Relaxed structures: Fm-3m SrF2(111) on R-3m TlBiS2(0001)

2 cells of SrF2(111) on 2 of TlBiS2(0001), with [10-1] along [11-20]; the film is strained by +0.4% and +0.4% in the plane and −0.3% along its normal. The learned potential PET-MAD placed the film on the substrate, for up to three pairs of terminations. DFT then relaxed up to 6 Å on each side of the interface, with the rest of the substrate held and the rest of the film rigid, and the same atoms of each slab alone.

The interface (6 Bi, 24 F, 12 S, 12 Sr and 6 Tl atoms), relaxed in r2SCAN+rVV10:
60
Lattice="-2.0503 3.5511 0 -6.1508 -3.5511 0 0 0 56" pbc="T T F"
Tl -4.155 -0.032 7.135
S -2.12 -1.221 8.976
S -6.098 -1.146 9.03
Bi -4.119 -2.373 10.563
Bi -2.064 1.182 10.572
S -0.066 -0.035 12.118
S -4.035 0.043 12.155
Tl -6.151 -1.184 14.252
Tl -2.05 -1.184 14.252
S -4.101 -2.367 16.358
S -2.05 1.184 16.358
Bi -4.1 0 17.927
Bi 0 0 17.927
S -6.151 -1.184 19.497
S -2.05 -1.184 19.497
Tl -4.101 -2.367 21.602
Tl -2.05 1.184 21.602
S -8.167 0.019 23.721
S -4.123 -0.014 23.707
Bi -6.15 -1.184 25.267
Bi -2.023 -1.168 25.297
S -2.062 1.178 26.845
S -6.131 1.194 26.867
Tl -4.068 0.018 28.584
F -6.058 -1.131 30.745
F -4.015 2.416 30.694
Sr -4.022 -2.323 31.526
Sr -1.95 1.241 31.477
F -8.12 0.046 32.33
F -4.003 0.056 32.331
F -4.012 -2.317 33.978
F -1.959 1.236 33.961
Sr -6.065 -3.502 34.802
Sr -4.007 0.054 34.803
F -6.061 -1.132 35.621
F -4.01 2.419 35.621
F -6.064 -3.498 37.294
F -4.013 0.053 37.294
Sr -6.062 -1.131 38.12
Sr -1.962 -1.131 38.12
F -4.01 -2.316 38.946
F -1.96 1.235 38.946
F -6.064 -1.131 40.619
F -1.963 -1.131 40.619
Sr -4.012 -2.315 41.445
Sr -1.962 1.236 41.445
F -6.061 -3.499 42.271
F -4.01 0.052 42.271
F -4.013 -2.314 43.944
F -1.963 1.237 43.944
Sr -6.061 -3.496 44.772
Sr -4.011 0.055 44.772
F -6.062 -1.132 45.603
F -1.961 -1.133 45.603
F -8.114 0.049 47.245
F -4.013 0.049 47.245
Sr -6.062 -1.135 48.075
Sr -4.011 2.416 48.075
F -6.062 1.231 48.881
F -1.962 1.231 48.881

The strained slab of Fm-3m SrF2(111) alone (24 F and 12 Sr atoms), relaxed in r2SCAN+rVV10:
36
Lattice="-2.0503 3.5511 0 -6.1508 -3.5511 0 0 0 32" pbc="T T F"
F -6.056 -1.133 6.899
F -4.006 2.418 6.899
Sr -6.058 1.235 7.706
Sr -1.958 1.235 7.706
F -8.108 0.052 8.54
F -4.008 0.052 8.54
F -6.058 1.236 10.178
F -1.958 1.236 10.178
Sr -6.06 -3.498 11.014
Sr -4.01 0.053 11.014
F -6.059 -1.13 11.842
F -1.958 -1.13 11.842
F -6.062 -3.496 13.515
F -4.012 0.055 13.515
Sr -6.061 -1.129 14.341
Sr -1.96 -1.129 14.341
F -4.009 -2.314 15.167
F -1.958 1.237 15.167
F -6.062 -1.129 16.839
F -1.962 -1.129 16.839
Sr -4.01 -2.313 17.666
Sr -1.96 1.238 17.666
F -6.059 -3.498 18.491
F -4.009 0.053 18.491
F -4.012 -2.313 20.164
F -1.962 1.239 20.164
Sr -6.059 -3.495 20.992
Sr -4.009 0.056 20.992
F -6.06 -1.131 21.824
F -1.96 -1.131 21.824
F -8.112 0.051 23.465
F -4.012 0.05 23.465
Sr -6.06 -1.133 24.296
Sr -4.01 2.418 24.296
F -6.061 1.232 25.101
F -1.96 1.232 25.101
